Relaxed structures: Pbam Ti9Se2(010) on P-3m1 TiS2(0001)

3 cells of Ti9Se2(010) on 7 of TiS2(0001), with [001] along [11-20]; the film is strained by +4.5% and −4.5% in the plane and +0.5% along its normal. The learned potential PET-MAD placed the film on the substrate, for up to three pairs of terminations. DFT then relaxed up to 6 Å on each side of the interface, with the rest of the substrate held and the rest of the film rigid, and the same atoms of each slab alone.

The interface (56 S, 12 Se and 82 Ti atoms), relaxed in r2SCAN+rVV10:
150
Lattice="3.4122 0 0 -1.7061 20.6852 0 0 0 50.4" pbc="T T F"
S 1.704 0.979 7.311
S -0.002 3.934 7.311
S 1.704 6.889 7.311
S -0.002 9.844 7.311
S 1.704 12.799 7.311
S -0.002 15.755 7.311
S 1.704 18.709 7.311
Ti 1.701 2.942 8.722
Ti -0.005 5.897 8.722
Ti 1.701 8.852 8.722
Ti -0.005 11.807 8.722
Ti 1.701 14.762 8.722
Ti -0.005 17.717 8.722
Ti 1.701 20.672 8.722
S -0.002 1.965 10.126
S 1.704 4.92 10.126
S -0.002 7.875 10.126
S 1.704 10.83 10.126
S -0.002 13.785 10.126
S 1.704 16.741 10.126
S -0.002 19.695 10.126
S 1.706 0.985 13.036
S 0 3.94 13.036
S 1.706 6.895 13.036
S 0 9.85 13.036
S 1.706 12.805 13.036
S 0 15.76 13.036
S 1.706 18.715 13.036
Ti 0 0 14.443
Ti 1.706 2.955 14.443
Ti 0 5.91 14.443
Ti 1.706 8.865 14.443
Ti 0 11.82 14.443
Ti 1.706 14.775 14.443
Ti 0 17.73 14.443
S 0 1.97 15.85
S 1.706 4.925 15.85
S 0 7.88 15.85
S 1.706 10.835 15.85
S 0 13.79 15.85
S 1.706 16.745 15.85
S 0 19.7 15.85
S 1.706 0.985 18.76
S 0 3.94 18.76
S 1.706 6.895 18.76
S 0 9.85 18.76
S 1.706 12.805 18.76
S 0 15.76 18.76
S 1.706 18.715 18.76
Ti 0 0 20.167
Ti 1.706 2.955 20.167
Ti 0 5.91 20.167
Ti 1.706 8.865 20.167
Ti 0 11.82 20.167
Ti 1.706 14.775 20.167
Ti 0 17.73 20.167
S 0 1.97 21.573
S 1.706 4.925 21.573
S 0 7.88 21.573
S 1.706 10.835 21.573
S 0 13.79 21.573
S 1.706 16.745 21.573
S 0 19.7 21.573
S 0.213 3.696 24.399
S -0.129 15.767 24.433
S 1.691 18.588 24.356
S 1.494 12.932 24.488
S 1.801 0.955 24.579
S 1.887 7.046 24.595
S 0.062 9.993 24.59
Ti 0.228 5.628 25.532
Ti -1.637 20.401 25.686
Ti -0.018 17.614 25.843
Ti 1.909 9.056 25.867
Ti -0.234 12.219 25.945
Ti 1.546 14.898 25.909
Ti 1.927 2.919 25.982
S 1.96 5.064 27.088
S 0.056 19.632 27.189
S 1.37 10.92 27.254
S -0.179 14.062 27.486
S 1.671 16.773 27.53
S 0.3 2.195 27.807
S 2.682 8.321 28.151
Ti -0.006 17.707 29.046
Ti 2.08 3.551 29.101
Ti -0.469 10.621 29.071
Ti 1.521 15.156 29.423
Se 0.527 5.529 29.655
Se 1.306 12.512 29.699
Se 1.762 19.524 29.705
Ti 0.937 8.212 29.919
Ti 0.254 1.427 30.127
Ti 2.3 6.177 31.388
Ti -0.401 13.14 31.392
Ti 0.087 20.008 31.456
Ti 1.167 10.738 31.616
Ti 1.703 17.655 31.604
Ti 0.504 3.849 31.661
Ti -0.207 15.688 31.99
Ti 2.642 8.759 32.227
Ti 2.008 1.896 32.314
Ti 0.148 0.13 33.428
Ti 0.711 7.02 33.398
Ti 1.316 13.981 33.369
Ti -0.527 11.599 33.645
Ti 2.289 4.692 33.666
Ti 0.031 18.455 33.663
Ti 0.438 2.675 34.605
Ti 1.006 9.57 34.605
Ti 1.575 16.465 34.605
Se 0.625 5.311 35.49
Se 1.194 12.206 35.49
Se 1.762 19.101 35.49
Ti 1.935 0.462 35.686
Ti 2.503 7.357 35.686
Ti -0.34 14.253 35.686
Ti 2.215 3.902 36.922
Ti -0.628 10.797 36.922
Ti -0.059 17.692 36.922
Se 0.342 1.864 37.121
Se 0.911 8.759 37.121
Se 1.48 15.654 37.121
Ti 0.724 6.128 38.001
Ti 1.292 13.024 38.001
Ti -1.551 19.919 38.001
Ti 2.024 1.289 38.948
Ti 2.592 8.184 38.948
Ti -0.251 15.079 38.948
Ti 0.461 3.543 39.229
Ti 1.029 10.438 39.229
Ti 1.598 17.334 39.229
Ti 2.374 5.452 40.226
Ti -0.469 12.348 40.226
Ti 0.1 19.243 40.226
Ti 0.258 0.53 41.004
Ti 0.827 7.425 41.004
Ti 1.396 14.32 41.004
Ti 2.079 2.817 41.331
Ti -0.765 9.712 41.331
Ti -0.196 16.607 41.331
Ti 0.627 4.894 42.353
Ti 1.196 11.79 42.353
Ti 1.764 18.685 42.353
Ti 1.953 0.191 43.051
Ti 2.522 7.086 43.051
Ti -0.322 13.981 43.051
Se 0.331 2.212 43.169
Se 0.9 9.107 43.169
Se 1.469 16.002 43.169

The strained slab of Pbam Ti9Se2(010) alone (12 Se and 54 Ti atoms), relaxed in r2SCAN+rVV10:
66
Lattice="3.4122 0 0 -1.7061 20.6852 0 0 0 26.88" pbc="T T F"
Se 0.625 5.542 6.503
Se 1.194 12.438 6.502
Se 1.763 19.332 6.503
Ti 2.236 3.536 6.724
Ti -0.608 10.431 6.722
Ti -0.039 17.325 6.723
Ti 0.333 1.359 7.408
Ti 0.901 8.255 7.41
Ti 1.47 15.149 7.408
Ti 2.384 6.17 8.391
Ti -0.46 13.065 8.39
Ti 0.109 19.96 8.39
Ti 1.098 10.74 8.749
Ti 1.667 17.634 8.75
Ti 0.529 3.844 8.75
Ti 2.062 1.86 9.505
Ti 2.631 8.756 9.507
Ti -0.213 15.65 9.506
Ti 0.173 0.003 10.477
Ti 0.741 6.898 10.477
Ti 1.31 13.793 10.477
Ti 2.301 4.627 10.776
Ti -0.543 11.521 10.776
Ti 0.026 18.417 10.776
Ti 0.434 2.592 11.741
Ti 1.002 9.487 11.741
Ti 1.571 16.382 11.741
Se 0.621 5.227 12.626
Se 1.19 12.123 12.626
Se 1.758 19.017 12.626
Ti 1.931 0.379 12.821
Ti 2.5 7.274 12.821
Ti -0.344 14.169 12.821
Ti 2.212 3.819 14.058
Ti -0.632 10.714 14.058
Ti -0.063 17.609 14.058
Se 0.338 1.78 14.256
Se 0.907 8.675 14.256
Se 1.476 15.57 14.256
Ti 0.72 6.045 15.136
Ti 1.288 12.94 15.136
Ti -1.555 19.835 15.136
Ti 2.02 1.206 16.083
Ti 2.588 8.101 16.083
Ti -0.255 14.996 16.083
Ti 0.457 3.46 16.364
Ti 1.025 10.355 16.364
Ti 1.594 17.25 16.364
Ti 2.371 5.369 17.361
Ti -0.473 12.264 17.361
Ti 0.096 19.159 17.361
Ti 0.254 0.447 18.139
Ti 0.823 7.342 18.139
Ti 1.392 14.237 18.139
Ti 2.075 2.733 18.466
Ti -0.769 9.628 18.466
Ti -0.2 16.523 18.466
Ti 0.623 4.811 19.489
Ti 1.192 11.706 19.489
Ti 1.761 18.601 19.489
Ti 1.949 0.107 20.186
Ti 2.518 7.002 20.186
Ti -0.326 13.897 20.186
Se 0.327 2.129 20.305
Se 0.896 9.024 20.305
Se 1.465 15.919 20.305
